Relaxed structures from a DFT study of these cases:
- an O vacancy with added NH near the interface of amorphous SiO2 on amorphous InGaZnO4 (model 2)
- an O vacancy near the interface of amorphous SiO2 on amorphous InGaZnO4 (model 2)

They can include metastable forms and reference structures, such as a clean host or a free molecule. Learned potentials proposed many of the starting structures, and made any amorphous part.

A periodic cell (Ga20HIn20NO149Si35Zn20), relaxed in r2SCAN:
246
Lattice="11 0 0 0 11 0 0 0 26.7144" pbc="T T T"
O 6.998 1.438 0.118
In 8.425 5.767 0.104
In 10.998 9.032 0.062
O 3.514 9.06 0.146
Zn 9.015 1.133 0.217
Zn 10.729 3.489 0.607
N 7.022 4.053 0.615
H 6.254 4.71 0.765
O 6.734 6.932 0.779
O 6.816 9.501 0.919
Zn 5.916 0.187 1.023
O 9.754 10.543 1.004
Ga 2.54 10.523 1.101
Zn 2.676 7.56 1.24
O 9.746 7.811 1.292
Zn 2.359 2.552 1.724
O 4.004 6.26 1.696
O 4.23 0.052 1.794
O 9.503 2.413 1.759
O 1.448 9.174 1.816
O 1.02 4.06 2.002
O 1.624 0.854 2.145
O 9.128 5.338 2.115
In 8.511 9.233 2.277
Zn 10.549 0.749 2.444
Zn 10.726 6.561 2.354
In 7.849 3.446 2.57
In 5.726 6.753 2.654
O 3.568 3.345 2.921
O 1.51 6.833 2.936
In 2.863 5.25 3.19
O 6.59 1.988 3.374
O 7.497 7.669 3.484
Ga 4.555 10.278 3.471
O 8.931 10.829 3.548
Ga 1.633 8.594 3.64
O 6.751 5.112 3.662
O 3.541 8.761 3.711
In 0.042 3.635 3.781
Ga 8.506 5.981 3.843
O 6.353 10.192 3.771
Zn 4.81 2.405 4.02
O 0.153 1.656 4.229
Zn 1.905 0.839 4.26
Ga 7.354 0.67 4.445
O 9.126 4.066 4.404
O 4.431 6.279 4.433
O 10.08 6.739 4.435
O 3.845 0.641 4.493
O 0.917 10.024 4.615
Zn 10.085 0.115 5.149
O 1.539 4.645 5.067
Zn 6.88 8.698 5.139
Ga 5.728 5.154 5.337
Ga 3.709 7.733 5.474
O 1.785 7.789 5.544
O 4.551 3.662 5.58
O 8.626 1.352 5.66
O 5.022 9.027 5.981
Ga 2.755 3.627 6.132
In 0.246 6.339 6.128
O 6.638 6.745 6.141
O 8.304 9.585 6.115
O 6.167 0.972 6.242
O 2.353 1.808 6.282
In 9.026 3.256 6.415
O 7.029 4.232 6.418
In 4.289 0.091 6.515
Ga 1.08 9.491 6.462
O 10.977 10.982 6.927
O 3.964 6.687 7.043
O 9.542 5.315 7.126
Zn 7.857 0.395 7.298
Zn 6.15 2.69 7.275
Ga 7.726 5.802 7.331
O 2.681 9.892 7.263
Ga 0.882 1.493 7.416
O 10.882 3.03 7.415
O 10.864 8.328 7.446
Zn 5.56 7.754 7.504
Ga 9.045 8.846 7.588
O 2.8 4.12 7.894
O 8.039 2.279 8.137
O 1.057 6.1 8.183
Ga 2.96 5.956 8.368
O 8.199 7.409 8.365
O 4.41 0.626 8.589
Zn 10.985 4.512 8.671
O 8.365 10.132 8.796
Zn 3.331 2.509 8.862
O 5.395 3.069 9.005
O 1.657 1.438 9.089
O 7.18 5.253 9.076
O 5.406 8.74 9.068
Ga 0.652 7.823 9.227
In 3.53 9.72 9.172
O 2.563 7.752 9.55
Ga 8.592 2.706 9.817
O 4.152 5.754 9.817
Ga 8.705 6.181 9.822
Ga 5.643 4.65 9.922
O 0.492 9.581 10.033
Zn 9.826 10.583 10.028
O 9.953 1.516 10.177
O 9.485 4.391 10.153
O 10.324 7.072 10.242
In 7.031 8.957 10.301
In 5.266 1.345 10.427
Ga 0.687 2 10.521
O 3.677 2.64 10.844
O 1.037 3.819 10.837
O 7.345 2.162 11.103
Ga 3.691 7.089 11.13
O 3.487 10.598 11.06
O 7.875 7.131 11.185
O 6.091 10.631 11.316
O 8.727 9.747 11.53
Ga 2.736 3.921 11.657
In 1.562 10.12 11.737
O 5.896 4.746 11.755
Zn 10.576 4.683 11.912
O 5.295 7.869 11.872
O 0.908 1.107 12.1
O 2.976 5.691 12.239
In 9.656 7.954 12.251
O 2.699 8.273 12.278
In 7.633 0.408 12.441
Zn 6.919 3.397 12.672
In 6.683 6.421 12.773
In 4.395 9.652 12.756
O 10.771 6.306 12.857
Zn 1.464 7.043 13.164
O 0.298 9.073 13.297
O 2.604 3.416 13.429
O 6.187 1.841 13.488
O 8.08 4.744 13.526
O 10.343 3.473 13.608
O 8.161 7.589 13.834
O 2.443 10.496 13.798
O 8.994 0.739 13.85
In 0.954 2.109 13.889
O 5.609 10.476 14.193
In 3.472 5.079 14.26
O 5.284 6.22 14.416
Si 1.137 9.859 14.481
Si 9.175 4.107 14.572
Si 5.618 0.993 14.759
O 0.173 0.075 15.004
O 2.17 6.501 15.071
Si 9.53 10.997 15.147
O 4.161 1.538 15.232
O 8.963 9.511 15.338
O 8.298 3.041 15.43
Si 8.166 8.12 15.361
O 4.025 8.236 15.616
O 1.643 2.476 15.736
O 9.851 5.027 15.748
Si 5.301 7.239 15.712
O 6.601 8.154 15.809
O 1.434 8.914 15.751
Si 2.518 7.763 16.045
O 6.604 1.155 16.051
Si 3.169 2.414 16.137
O 3.882 3.988 16.156
O 9.198 0.804 16.498
Si 7.989 1.871 16.495
O 8.873 7.251 16.508
O 5.096 6.226 16.961
Si 9.395 5.843 17.076
Si 4.651 4.748 17.43
O 2.54 7.496 17.623
O 3.179 1.947 17.671
O 5.914 3.89 17.866
O 8.225 5.082 17.898
O 7.979 2.436 18.007
O 10.555 6.162 18.159
O 0.753 0.779 18.398
Si 7.399 3.845 18.519
O 3.631 4.835 18.652
Si 2.024 1.766 18.782
O 1.405 3.184 19.249
Si 2.565 7.913 19.186
O 9.864 9.767 19.245
O 2.976 9.454 19.428
Si 10.85 0.049 19.547
Si 10.85 6.542 19.714
O 1.119 7.532 19.774
O 2.889 1.074 19.97
O 3.636 7.046 20.012
O 7.37 3.885 20.129
Si 3.794 5.455 20.15
O 9.914 1.134 20.327
O 9.682 7.42 20.435
O 0.128 5.142 20.504
Si 2.549 10.592 20.513
Si 9.286 8.986 20.595
O 0.951 10.505 20.618
Si 1.262 3.984 20.651
O 5.26 5.259 20.723
O 2.657 4.731 21.031
O 7.694 9.042 20.957
Si 6.488 4.455 21.368
Si 9.375 0.597 21.77
O 0.985 2.849 21.769
O 9.812 9.987 21.822
O 7.753 0.537 21.868
O 3.183 10.434 21.961
O 5.842 3.246 22.222
Si 7.237 10.009 22.212
O 7.337 5.466 22.266
O 5.648 9.857 22.31
O 10.007 1.538 22.916
Si 4.389 10.584 23.001
Si 0.443 2.257 23.163
O 4.838 1.094 23.336
O 9.624 4.999 23.4
O 8.811 7.418 23.36
Si 8.263 5.891 23.522
Si 5.264 2.621 23.575
O 7.845 9.745 23.702
O 1.338 1.183 24.005
O 3.9 3.349 24.135
O 0.479 3.478 24.207
O 0.946 6.007 24.283
Si 8.87 8.678 24.38
O 3.891 9.901 24.367
Si 10.784 4.892 24.493
O 6.412 2.799 24.72
O 3.231 7.338 24.82
O 10.312 9.179 24.834
O 7.569 5.66 24.931
Si 2.062 6.367 25.4
Si 4.006 8.658 25.382
O 5.588 8.328 25.48
Si 1.157 1.238 25.632
Si 3.4 3.481 25.668
O 8.166 8.204 25.792
O 2.754 4.942 25.907
O 10.246 4.892 26.044
O 10.736 1.812 26.156
O 2.301 2.354 26.215
Si 6.3 2.854 26.342
O 1.509 10.793 26.26
O 4.677 3.053 26.613
O 1.312 7.139 26.606
Si 6.754 8.265 26.566

A periodic cell (Ga20HIn20NO149Si35Zn20, charge +1, net moment 1 μB), relaxed in r2SCAN:
246
Lattice="11 0 0 0 11 0 0 0 26.7144" pbc="T T T"
O 7.006 1.419 0.087
In 8.422 5.769 0.082
In 10.983 9.091 0.075
Zn 9.048 1.192 0.218
O 3.519 9.055 0.178
N 7.257 3.937 0.546
Zn 10.745 3.547 0.625
H 4.176 5.703 0.825
O 6.67 6.881 0.769
Zn 5.943 0.167 1.009
O 6.815 9.461 0.951
O 9.749 10.597 1.014
Ga 2.553 10.564 1.126
Zn 2.584 7.628 1.235
O 9.777 7.871 1.338
O 4.007 6.242 1.612
Zn 2.384 2.58 1.721
O 4.253 0.086 1.785
O 9.531 2.461 1.789
O 1.423 9.232 1.833
O 1.041 4.094 2.044
O 9.136 5.373 2.11
O 1.648 0.898 2.171
In 8.528 9.273 2.305
Zn 10.749 6.586 2.359
Zn 10.562 0.768 2.461
In 7.849 3.458 2.612
In 5.806 6.741 2.675
O 3.679 3.443 2.772
O 1.586 6.861 2.875
In 2.795 5.21 3.292
O 6.583 2.003 3.384
O 7.54 7.681 3.501
Ga 4.574 10.307 3.464
O 3.558 8.777 3.65
O 8.932 10.872 3.562
O 6.764 5.117 3.667
Ga 1.641 8.621 3.651
In 10.998 3.626 3.776
O 6.371 10.209 3.77
Ga 8.547 5.992 3.854
Zn 4.787 2.437 3.976
O 0.148 1.662 4.243
Zn 1.904 0.854 4.294
O 4.437 6.318 4.321
O 9.106 4.09 4.415
O 10.149 6.732 4.404
O 3.857 0.669 4.485
Ga 7.345 0.702 4.478
O 0.928 10.044 4.626
O 1.526 4.635 5.062
Zn 6.893 8.724 5.147
Zn 10.07 0.122 5.171
Ga 5.706 5.163 5.34
Ga 3.717 7.753 5.436
O 4.473 3.725 5.487
O 1.799 7.789 5.505
O 8.634 1.39 5.677
O 5.02 9.037 5.951
O 6.619 6.751 6.113
O 8.336 9.595 6.102
O 6.184 0.974 6.246
Ga 2.73 3.628 6.162
In 0.226 6.353 6.165
O 2.344 1.809 6.277
O 6.986 4.228 6.419
In 4.298 0.105 6.515
In 9.04 3.29 6.454
Ga 1.083 9.506 6.469
O 10.976 10.991 6.936
O 3.979 6.644 6.964
O 9.508 5.342 7.073
O 2.696 9.886 7.246
Zn 7.891 0.407 7.317
Zn 6.197 2.671 7.322
Ga 7.705 5.812 7.318
Ga 0.874 1.503 7.428
O 10.913 3.068 7.435
O 10.874 8.327 7.427
Zn 5.544 7.756 7.487
Ga 9.047 8.847 7.591
O 2.804 4.127 7.913
O 8.061 2.291 8.152
O 1.068 6.094 8.174
Ga 2.982 5.984 8.348
O 8.187 7.412 8.349
O 4.419 0.635 8.582
Zn 0.136 4.458 8.796
O 8.374 10.133 8.792
Zn 3.348 2.503 8.868
O 5.399 3.066 9.018
O 5.408 8.751 9.04
O 1.673 1.431 9.083
O 7.198 5.239 9.06
Ga 0.665 7.829 9.224
In 3.532 9.733 9.171
O 2.578 7.747 9.506
Ga 8.608 2.704 9.843
O 4.195 5.785 9.778
Ga 8.721 6.171 9.804
Ga 5.662 4.654 9.919
O 0.508 9.587 10.018
Zn 9.823 10.572 10.046
O 9.972 1.507 10.16
O 9.495 4.387 10.163
O 10.327 7.078 10.215
In 7.019 8.936 10.309
In 5.266 1.344 10.449
Ga 0.704 1.977 10.522
O 3.667 2.632 10.845
O 1.036 3.824 10.773
O 7.352 2.148 11.11
Ga 3.717 7.083 11.117
O 3.492 10.604 11.056
O 7.884 7.112 11.17
O 6.09 10.622 11.307
O 8.721 9.733 11.528
Ga 2.729 3.922 11.646
O 5.904 4.739 11.746
In 1.569 10.114 11.736
Zn 10.559 4.662 11.924
O 5.317 7.874 11.852
O 0.921 1.105 12.103
O 2.999 5.684 12.213
In 9.658 7.942 12.246
O 2.713 8.264 12.244
In 7.614 0.386 12.463
Zn 6.925 3.389 12.676
O 10.79 6.301 12.828
In 6.694 6.41 12.77
In 4.397 9.645 12.758
Zn 1.478 7.04 13.15
O 0.31 9.06 13.283
O 2.562 3.426 13.411
O 6.167 1.842 13.481
O 8.089 4.742 13.512
O 10.343 3.47 13.601
O 9.008 0.746 13.831
O 8.17 7.579 13.823
O 2.453 10.474 13.79
In 0.942 2.099 13.901
O 5.627 10.477 14.177
In 3.469 5.063 14.257
O 5.279 6.21 14.397
Si 1.142 9.846 14.474
Si 9.175 4.107 14.569
Si 5.614 0.991 14.759
O 0.177 0.066 14.986
O 2.173 6.498 15.05
Si 9.532 10.997 15.132
O 4.154 1.519 15.239
Si 8.171 8.116 15.35
O 8.952 9.517 15.31
O 8.294 3.037 15.413
O 4.029 8.228 15.601
O 1.641 2.463 15.739
O 9.851 5.027 15.741
Si 5.301 7.226 15.699
O 1.434 8.904 15.744
O 6.605 8.135 15.793
O 6.608 1.153 16.043
Si 2.521 7.755 16.035
Si 3.164 2.397 16.15
O 3.874 3.972 16.153
O 9.204 0.806 16.482
Si 7.993 1.87 16.486
O 8.896 7.263 16.495
O 5.093 6.21 16.944
Si 9.388 5.846 17.068
Si 4.644 4.737 17.424
O 2.542 7.485 17.611
O 3.168 1.932 17.685
O 5.902 3.871 17.863
O 8.194 5.093 17.859
O 7.989 2.443 17.994
O 10.532 6.145 18.172
O 0.736 0.779 18.422
Si 7.394 3.848 18.498
O 3.626 4.836 18.647
Si 2.015 1.757 18.801
Si 2.552 7.912 19.173
O 1.406 3.181 19.264
O 9.838 9.771 19.275
O 2.96 9.454 19.414
Si 10.835 0.045 19.571
Si 10.84 6.541 19.72
O 1.103 7.54 19.754
O 2.875 1.062 19.994
O 3.618 7.05 20.009
O 7.383 3.902 20.109
Si 3.795 5.462 20.141
O 9.911 1.128 20.37
O 0.14 5.15 20.519
O 9.675 7.416 20.456
Si 2.535 10.572 20.517
Si 9.277 8.98 20.625
O 0.938 10.486 20.633
Si 1.271 3.99 20.659
O 5.271 5.286 20.7
O 2.673 4.727 21.036
O 7.686 9.038 21
Si 6.495 4.475 21.338
Si 9.386 0.584 21.813
O 0.991 2.862 21.787
O 7.763 0.533 21.936
O 9.808 9.971 21.862
O 3.165 10.381 21.968
O 5.84 3.265 22.188
O 7.347 5.471 22.253
O 5.642 9.874 22.347
Si 7.233 10.005 22.252
O 10.037 1.518 22.958
Si 4.365 10.598 23
Si 0.464 2.262 23.177
O 4.765 1.131 23.279
O 9.622 4.984 23.412
O 8.83 7.4 23.391
Si 5.254 2.634 23.528
Si 8.26 5.877 23.519
O 7.816 9.713 23.751
O 1.383 1.212 24.029
O 3.924 3.403 24.129
O 0.491 3.481 24.231
O 0.973 5.997 24.261
Si 8.861 8.659 24.407
O 3.9 9.962 24.408
Si 10.795 4.897 24.49
O 6.412 2.748 24.673
O 3.225 7.391 24.811
O 7.544 5.636 24.92
O 10.29 9.194 24.863
Si 2.061 6.411 25.375
Si 4.006 8.699 25.393
O 5.583 8.34 25.495
Si 1.212 1.288 25.651
Si 3.454 3.544 25.661
O 8.167 8.146 25.828
O 2.826 5.02 25.938
O 10.274 4.935 26.049
O 10.802 1.861 26.209
O 2.382 2.402 26.227
Si 6.347 2.851 26.287
O 1.548 10.838 26.281
O 4.768 3.223 26.61
O 1.292 7.164 26.579
Si 6.744 8.243 26.581

A periodic cell (Ga20HIn20NO149Si35Zn20, charge +2), relaxed in r2SCAN:
246
Lattice="11 0 0 0 11 0 0 0 26.7144" pbc="T T T"
O 7.01 1.391 0.095
In 8.384 5.694 0.051
In 0.021 9.076 0.086
Zn 9.05 1.216 0.212
O 3.563 9.054 0.171
Zn 10.771 3.571 0.603
N 7.318 3.891 0.556
O 6.729 6.875 0.751
Zn 5.903 0.113 0.903
O 6.819 9.447 0.916
Ga 2.592 10.517 1.113
O 9.765 10.635 1.057
Zn 2.668 7.555 1.225
O 9.778 7.943 1.379
Zn 2.318 2.513 1.639
O 3.949 6.202 1.7
O 4.271 0.08 1.792
O 9.607 2.478 1.834
H 4.427 3.611 1.841
O 1.469 9.202 1.819
O 1.136 4.045 2.047
O 9.157 5.399 2.124
O 1.687 0.847 2.227
In 8.466 9.265 2.309
Zn 10.689 6.638 2.401
Zn 10.576 0.748 2.475
O 3.84 3.373 2.584
In 7.87 3.466 2.588
In 5.718 6.691 2.587
O 1.485 6.873 2.93
In 2.808 5.274 3.217
O 6.632 2.005 3.402
O 7.461 7.664 3.468
Ga 4.59 10.287 3.461
O 6.741 5.099 3.644
Ga 1.631 8.619 3.639
O 8.96 10.851 3.575
In 10.985 3.618 3.73
O 3.532 8.803 3.727
Ga 8.482 6.012 3.846
O 6.389 10.201 3.78
Zn 4.862 2.348 4.052
O 0.118 1.632 4.202
Zn 1.901 0.826 4.336
O 9.106 4.078 4.413
O 4.42 6.298 4.396
O 3.88 0.654 4.499
Ga 7.363 0.684 4.479
O 10.049 6.767 4.469
O 0.893 10.028 4.635
O 1.566 4.595 4.952
Zn 6.894 8.675 5.138
Zn 10.064 0.039 5.191
Ga 5.697 5.16 5.312
O 4.443 3.701 5.388
Ga 3.71 7.739 5.459
O 1.781 7.788 5.545
O 8.66 1.34 5.699
O 5.043 9.022 5.973
Ga 2.715 3.618 6.107
O 6.632 6.739 6.112
O 8.35 9.576 6.086
O 6.198 0.984 6.24
O 2.29 1.806 6.211
In 0.186 6.378 6.171
In 9.026 3.282 6.43
O 6.956 4.211 6.409
In 4.342 0.046 6.524
Ga 1.093 9.473 6.478
O 10.981 10.979 6.931
O 3.977 6.668 7.011
O 9.497 5.316 7.116
Zn 7.893 0.399 7.337
Zn 6.192 2.664 7.338
Ga 7.689 5.793 7.323
O 2.696 9.896 7.253
Ga 0.864 1.508 7.411
O 10.896 3.062 7.406
O 10.86 8.323 7.449
Zn 5.56 7.74 7.504
Ga 9.032 8.832 7.6
O 2.832 4.108 7.855
O 8.037 2.294 8.147
O 1.055 6.072 8.164
Ga 2.962 5.963 8.347
O 8.166 7.401 8.355
O 4.42 0.637 8.579
Zn 3.359 2.508 8.85
Zn 0.047 4.474 8.761
O 8.363 10.129 8.786
O 5.376 3.064 9.018
O 5.402 8.761 9.041
O 1.683 1.457 9.057
O 7.166 5.234 9.062
Ga 0.654 7.824 9.241
In 3.52 9.72 9.18
O 2.56 7.742 9.515
O 4.144 5.748 9.8
Ga 8.694 6.162 9.813
Ga 8.59 2.689 9.851
Ga 5.638 4.655 9.936
O 0.491 9.585 10.026
O 9.977 1.505 10.11
Zn 9.803 10.569 10.058
O 9.468 4.377 10.163
O 10.309 7.066 10.214
In 6.99 8.919 10.337
In 5.237 1.318 10.479
Ga 0.702 1.987 10.504
O 3.657 2.65 10.823
O 1.026 3.829 10.765
O 7.332 2.127 11.104
Ga 3.698 7.077 11.127
O 3.486 10.614 11.055
O 7.87 7.104 11.18
O 6.071 10.605 11.324
O 8.7 9.729 11.527
Ga 2.713 3.941 11.639
In 1.557 10.12 11.738
O 5.893 4.73 11.753
O 5.306 7.866 11.848
Zn 10.548 4.642 11.925
O 0.91 1.111 12.083
O 2.978 5.692 12.233
O 2.705 8.274 12.244
In 9.643 7.95 12.254
In 7.577 0.366 12.499
Zn 6.929 3.382 12.678
O 10.804 6.306 12.783
In 6.688 6.398 12.785
In 4.381 9.635 12.779
Zn 1.478 7.052 13.18
O 0.308 9.049 13.286
O 2.576 3.41 13.394
O 6.143 1.849 13.475
O 8.101 4.737 13.49
O 10.353 3.477 13.599
O 9.012 0.755 13.812
O 8.175 7.566 13.825
O 2.442 10.481 13.781
In 0.946 2.092 13.893
O 5.639 10.485 14.167
In 3.459 5.05 14.273
O 5.272 6.203 14.395
Si 1.137 9.848 14.477
Si 9.178 4.11 14.567
Si 5.604 0.999 14.764
O 0.172 0.073 14.973
Si 9.525 0.006 15.121
O 2.167 6.503 15.052
O 4.14 1.509 15.24
Si 8.172 8.119 15.35
O 8.939 9.526 15.28
O 8.293 3.039 15.401
O 4.027 8.229 15.579
O 1.641 2.484 15.725
O 9.847 5.045 15.728
Si 5.298 7.224 15.696
O 1.435 8.91 15.743
O 6.604 8.131 15.78
O 6.605 1.167 16.037
Si 2.525 7.761 16.04
Si 3.16 2.398 16.155
O 3.876 3.969 16.154
O 9.198 0.81 16.47
Si 7.992 1.879 16.484
O 8.908 7.28 16.495
O 5.083 6.213 16.939
Si 9.393 5.858 17.067
Si 4.645 4.739 17.43
O 2.558 7.5 17.613
O 3.159 1.932 17.685
O 8.193 5.103 17.845
O 5.907 3.876 17.857
O 7.997 2.454 17.987
O 10.538 6.148 18.169
O 0.74 0.782 18.428
Si 7.4 3.858 18.495
O 3.627 4.836 18.65
Si 2.016 1.761 18.812
Si 2.565 7.919 19.18
O 1.407 3.185 19.271
O 9.849 9.778 19.28
O 2.974 9.459 19.427
Si 10.846 0.049 19.582
Si 10.848 6.546 19.719
O 1.112 7.543 19.749
O 2.884 1.069 19.999
O 3.63 7.051 20.009
O 7.393 3.909 20.103
Si 3.799 5.463 20.146
O 9.924 1.134 20.383
O 0.141 5.155 20.52
O 9.685 7.42 20.455
Si 2.548 10.581 20.528
Si 9.288 8.985 20.627
O 0.951 10.492 20.642
Si 1.273 3.998 20.664
O 5.273 5.276 20.703
O 2.674 4.734 21.041
O 7.699 9.04 21.001
Si 6.513 4.488 21.336
Si 9.397 0.587 21.824
O 0.994 2.875 21.798
O 7.775 0.536 21.946
O 9.819 9.972 21.869
O 3.178 10.402 21.98
O 5.888 3.284 22.215
O 7.375 5.511 22.215
O 5.655 9.873 22.348
Si 7.245 10.007 22.252
O 10.047 1.519 22.974
Si 4.387 10.606 23.005
Si 0.469 2.273 23.186
O 4.803 1.135 23.292
O 9.616 4.966 23.424
O 8.892 7.404 23.398
Si 5.291 2.638 23.543
Si 8.277 5.895 23.492
O 7.831 9.707 23.749
O 1.395 1.222 24.037
O 3.962 3.401 24.15
O 0.498 3.488 24.248
O 0.953 6.031 24.265
Si 8.895 8.674 24.405
O 3.924 9.963 24.413
Si 10.802 4.909 24.489
O 6.439 2.757 24.698
O 3.231 7.385 24.809
O 7.518 5.675 24.881
O 10.305 9.248 24.887
Si 2.063 6.412 25.377
Si 4.032 8.682 25.379
O 5.61 8.321 25.466
Si 1.228 1.284 25.653
Si 3.473 3.562 25.67
O 8.21 8.146 25.819
O 2.764 4.99 25.907
O 10.278 4.95 26.054
O 10.827 1.864 26.236
O 2.411 2.387 26.245
Si 6.389 2.858 26.309
O 1.558 10.841 26.302
Si 6.775 8.216 26.546
O 4.782 3.208 26.643
O 1.309 7.181 26.588

A periodic cell (Ga20HIn20NO149Si35Zn20, charge +2), relaxed in r2SCAN:
246
Lattice="11 0 0 0 11 0 0 0 26.7144" pbc="T T T"
In 8.356 5.658 0.033
O 6.98 1.369 0.076
In 10.994 9.118 0.093
Zn 9.012 1.223 0.203
O 3.536 9.074 0.185
Zn 10.739 3.558 0.608
N 7.288 3.871 0.551
H 4.161 5.707 0.809
O 6.68 6.855 0.76
Zn 5.894 0.102 0.918
O 6.818 9.431 0.961
Ga 2.564 10.576 1.135
O 9.746 10.655 1.062
Zn 2.592 7.644 1.229
O 9.82 7.966 1.416
O 4.001 6.239 1.605
Zn 2.384 2.592 1.693
O 4.259 0.092 1.8
O 9.552 2.464 1.815
O 1.44 9.25 1.843
O 1.043 4.104 2.029
O 9.143 5.407 2.088
O 1.663 0.909 2.203
Zn 10.75 6.591 2.338
In 8.499 9.284 2.338
Zn 10.565 0.786 2.469
In 7.832 3.456 2.587
In 5.811 6.715 2.654
O 3.648 3.428 2.81
O 1.583 6.875 2.872
In 2.784 5.219 3.269
O 6.596 2.027 3.446
O 7.53 7.675 3.505
Ga 4.595 10.305 3.469
O 8.956 10.888 3.587
O 6.771 5.113 3.666
Ga 1.637 8.631 3.651
O 3.558 8.789 3.67
In 10.992 3.638 3.751
Ga 8.551 5.993 3.837
O 6.396 10.206 3.788
Zn 4.785 2.434 3.983
O 0.119 1.652 4.205
Zn 1.913 0.872 4.316
O 4.438 6.307 4.313
O 9.103 4.08 4.402
O 10.149 6.723 4.406
O 3.878 0.655 4.511
Ga 7.338 0.709 4.508
O 0.908 10.052 4.636
O 1.518 4.645 5.051
Zn 10.066 0.06 5.191
Zn 6.906 8.699 5.16
Ga 5.712 5.159 5.329
Ga 3.722 7.744 5.423
O 4.493 3.709 5.519
O 1.8 7.801 5.507
O 8.666 1.355 5.712
O 5.036 9.022 5.956
Ga 2.728 3.642 6.139
O 6.613 6.746 6.119
O 8.378 9.577 6.082
O 2.285 1.833 6.213
In 0.228 6.349 6.158
O 6.218 0.964 6.259
In 9.035 3.301 6.441
O 6.998 4.226 6.409
In 4.343 0.059 6.52
Ga 1.099 9.494 6.474
O 10.983 10.994 6.93
O 3.969 6.64 6.958
O 9.51 5.344 7.076
Zn 6.177 2.686 7.301
Ga 7.708 5.815 7.317
O 2.704 9.9 7.251
Zn 7.907 0.414 7.356
Ga 0.866 1.521 7.415
O 10.885 3.067 7.445
O 10.884 8.33 7.436
Zn 5.531 7.736 7.499
Ga 9.057 8.839 7.597
O 2.795 4.115 7.901
O 8.027 2.304 8.152
O 1.066 6.09 8.171
Ga 2.974 5.978 8.343
O 8.186 7.411 8.353
O 4.423 0.648 8.576
Zn 0.119 4.466 8.795
O 8.378 10.13 8.786
Zn 3.365 2.507 8.857
O 5.382 3.078 9.002
O 5.407 8.77 9.026
O 1.69 1.45 9.059
O 7.192 5.238 9.054
Ga 0.667 7.83 9.231
In 3.525 9.735 9.179
O 2.577 7.75 9.503
Ga 8.601 2.7 9.846
O 4.186 5.782 9.773
Ga 8.716 6.165 9.809
Ga 5.66 4.665 9.922
O 0.505 9.591 10.019
O 9.979 1.506 10.116
Zn 9.812 10.569 10.064
O 9.485 4.382 10.167
O 10.323 7.078 10.214
In 7.001 8.919 10.323
In 5.268 1.334 10.462
Ga 0.705 1.979 10.503
O 3.678 2.649 10.825
O 1.035 3.824 10.758
O 7.341 2.134 11.101
Ga 3.715 7.081 11.118
O 3.491 10.616 11.056
O 7.881 7.105 11.173
O 6.081 10.61 11.306
O 8.707 9.729 11.527
Ga 2.724 3.933 11.636
O 5.905 4.734 11.742
In 1.565 10.117 11.737
O 5.319 7.873 11.841
Zn 10.55 4.639 11.928
O 0.916 1.108 12.084
O 2.997 5.687 12.215
O 2.716 8.269 12.237
In 9.651 7.949 12.252
In 7.581 0.364 12.496
Zn 6.932 3.385 12.674
O 10.812 6.303 12.782
In 6.696 6.401 12.778
In 4.39 9.639 12.769
Zn 1.488 7.049 13.168
O 0.316 9.046 13.281
O 2.571 3.413 13.391
O 6.146 1.852 13.473
O 8.103 4.738 13.491
O 10.353 3.474 13.599
O 9.014 0.752 13.811
O 8.182 7.564 13.822
O 2.449 10.475 13.78
In 0.944 2.09 13.892
O 5.649 10.487 14.157
In 3.465 5.049 14.266
O 5.275 6.203 14.387
Si 1.141 9.844 14.475
Si 9.178 4.108 14.567
Si 5.608 0.999 14.759
O 0.175 0.068 14.97
O 2.172 6.5 15.044
Si 9.528 0.003 15.119
O 4.143 1.504 15.239
Si 8.175 8.116 15.348
O 8.942 9.523 15.281
O 8.293 3.036 15.399
O 4.03 8.226 15.582
O 1.641 2.475 15.723
O 9.845 5.04 15.731
Si 5.3 7.219 15.692
O 1.437 8.905 15.741
O 6.606 8.127 15.776
O 6.608 1.162 16.034
Si 2.526 7.756 16.036
O 3.874 3.962 16.15
Si 3.159 2.39 16.154
O 9.202 0.807 16.469
Si 7.994 1.875 16.482
O 8.909 7.277 16.495
O 5.086 6.204 16.932
Si 9.386 5.852 17.069
Si 4.642 4.732 17.425
O 2.553 7.492 17.61
O 3.152 1.922 17.683
O 8.18 5.1 17.839
O 5.9 3.865 17.858
O 7.996 2.45 17.985
O 10.525 6.137 18.177
O 0.728 0.773 18.43
Si 7.393 3.853 18.492
O 3.621 4.835 18.642
Si 2.007 1.752 18.81
Si 2.554 7.913 19.176
O 1.401 3.178 19.267
O 9.835 9.767 19.288
O 2.962 9.454 19.424
Si 10.832 0.04 19.584
Si 10.84 6.539 19.724
O 1.099 7.542 19.744
O 2.873 1.06 19.999
O 3.614 7.045 20.011
O 7.387 3.903 20.101
Si 3.794 5.458 20.14
O 9.908 1.124 20.383
O 0.143 5.151 20.524
O 9.678 7.411 20.466
Si 2.534 10.572 20.527
Si 9.277 8.975 20.638
O 0.937 10.484 20.645
Si 1.272 3.988 20.662
O 5.273 5.282 20.688
O 2.677 4.719 21.037
O 7.688 9.028 21.016
Si 6.506 4.489 21.33
Si 9.384 0.579 21.826
O 0.99 2.863 21.794
O 9.807 9.965 21.877
O 7.763 0.526 21.955
O 3.163 10.387 21.981
O 5.866 3.294 22.21
O 7.372 5.511 22.207
Si 7.231 9.998 22.264
O 5.64 9.87 22.357
O 10.035 1.516 22.97
Si 4.371 10.61 23.002
Si 0.46 2.263 23.18
O 4.777 1.143 23.272
O 9.616 4.978 23.415
O 8.876 7.404 23.41
Si 5.267 2.644 23.535
Si 8.266 5.891 23.491
O 7.807 9.698 23.767
O 1.378 1.213 24.041
O 3.928 3.403 24.136
O 0.489 3.481 24.24
O 0.976 6 24.27
Si 8.872 8.666 24.421
O 3.914 9.978 24.422
Si 10.796 4.901 24.486
O 6.414 2.751 24.689
O 3.228 7.4 24.828
O 7.497 5.659 24.87
O 10.282 9.247 24.895
Si 2.064 6.414 25.383
Si 4.018 8.707 25.395
O 5.595 8.341 25.502
Si 1.198 1.296 25.657
Si 3.457 3.542 25.665
O 8.195 8.13 25.843
O 2.834 5.023 25.95
O 10.266 4.946 26.044
O 10.785 1.862 26.219
O 2.363 2.413 26.241
Si 6.353 2.838 26.305
O 1.536 10.852 26.307
O 4.755 3.185 26.621
O 1.291 7.171 26.588
Si 6.764 8.217 26.577
